Relaxed structures from a DFT study of P on Ti's site in TiSi2 (Fddd)

They can include metastable forms and reference structures, such as a clean host or a free molecule. Learned potentials proposed many of the starting structures, and made any amorphous part.

A periodic cell (PSi64Ti31), relaxed in PBEsol:
96
Lattice="0 8.1787 -8.4994 0 -8.1787 -8.4994 -9.5211 8.1787 0" pbc="T T T"
Si -1.191 -0.584 -14.876
Ti -1.191 2.07 -14.876
Si -3.577 3.382 -14.882
Si -5.941 4.812 -14.869
Ti -8.33 6.159 -14.867
Si -8.318 8.895 -14.872
Si -2.378 1.334 -12.762
Si -4.761 2.745 -12.76
Ti -2.382 4.074 -12.755
Ti -9.506 8.178 -12.753
Si -7.136 9.507 -12.754
Si -2.374 -1.328 -12.749
Ti -7.149 4.068 -12.743
Si -9.496 5.417 -12.73
Si -4.759 5.42 -12.75
Si -7.131 6.851 -12.743
Si -9.516 10.924 -12.745
Si -1.184 -4.831 -10.643
Ti -1.193 -2.056 -10.626
Si -3.577 -0.736 -10.642
Si -5.952 0.681 -10.626
Si -1.186 0.709 -10.643
Ti -8.328 2.029 -10.614
Ti -3.575 2.029 -10.638
Si -1.198 3.348 -10.609
Si -5.952 3.354 -10.626
Si -8.329 4.775 -10.616
Si -3.574 4.775 -10.636
Ti -5.952 6.12 -10.626
Ti -1.189 6.122 -10.626
Si -8.344 7.462 -10.616
Si -3.559 7.461 -10.636
Si -5.952 8.872 -10.626
Ti -8.344 10.201 -10.621
Si -8.345 12.948 -10.608
Si -0.004 -6.845 -8.49
Si -2.387 -5.434 -8.507
Ti -0.001 -4.105 -8.497
Si -2.384 -2.778 -8.506
Si -0.012 -1.35 -8.488
Si -4.764 -1.349 -8.505
Ti -2.395 -0.051 -8.541
Ti -7.148 -0.013 -8.497
Si -4.771 1.309 -8.518
Si -0.076 1.311 -8.473
Si -2.373 2.627 -8.474
Si -7.143 2.745 -8.492
Ti -4.754 4.068 -8.509
Si -7.144 5.42 -8.502
Si -2.408 5.417 -8.522
Si -4.772 6.851 -8.509
Si -0.008 6.851 -8.503
Ti -7.165 8.186 -8.494
Ti -2.398 8.178 -8.499
Si -4.767 9.507 -8.498
Si -7.151 10.907 -8.52
Si -7.145 13.598 -8.491
Ti -0.037 4.088 -8.449
Si -1.191 -3.349 -6.376
Ti -3.572 -2.063 -6.379
Si -5.934 -0.709 -6.379
Si -1.191 -0.671 -6.376
Si -3.553 0.662 -6.404
Ti -5.922 2.035 -6.376
P -1.188 2.807 -6.377
Si -8.326 3.383 -6.37
Si -3.68 3.458 -6.354
Si -5.962 4.811 -6.383
Si -1.191 5.121 -6.376
Ti -8.331 6.115 -6.373
Ti -3.574 6.159 -6.385
Si -5.97 7.469 -6.374
Si -3.586 8.895 -6.38
Ti -5.982 10.214 -6.377
Si -8.222 11.638 -6.399
Si -8.35 8.84 -6.348
Si -2.37 -1.35 -4.264
Ti -4.738 0.007 -4.259
Si -2.307 1.311 -4.279
Si -0.011 2.627 -4.279
Ti -2.346 4.088 -4.303
Si -4.759 5.42 -4.262
Ti -4.755 8.166 -4.255
Si -4.753 2.728 -4.232
Ti -7.14 4.084 -4.245
Si -9.519 5.401 -4.246
Si -7.139 6.829 -4.248
Ti -9.508 8.127 -4.211
Si -7.132 9.488 -4.235
Si -1.197 0.709 -2.11
Ti -3.56 2.022 -2.131
Si -5.952 3.37 -2.127
Si -3.559 4.769 -2.144
Ti -5.952 6.107 -2.126
Si -8.326 7.442 -2.111
Ti -4.764 4.084 -0.008
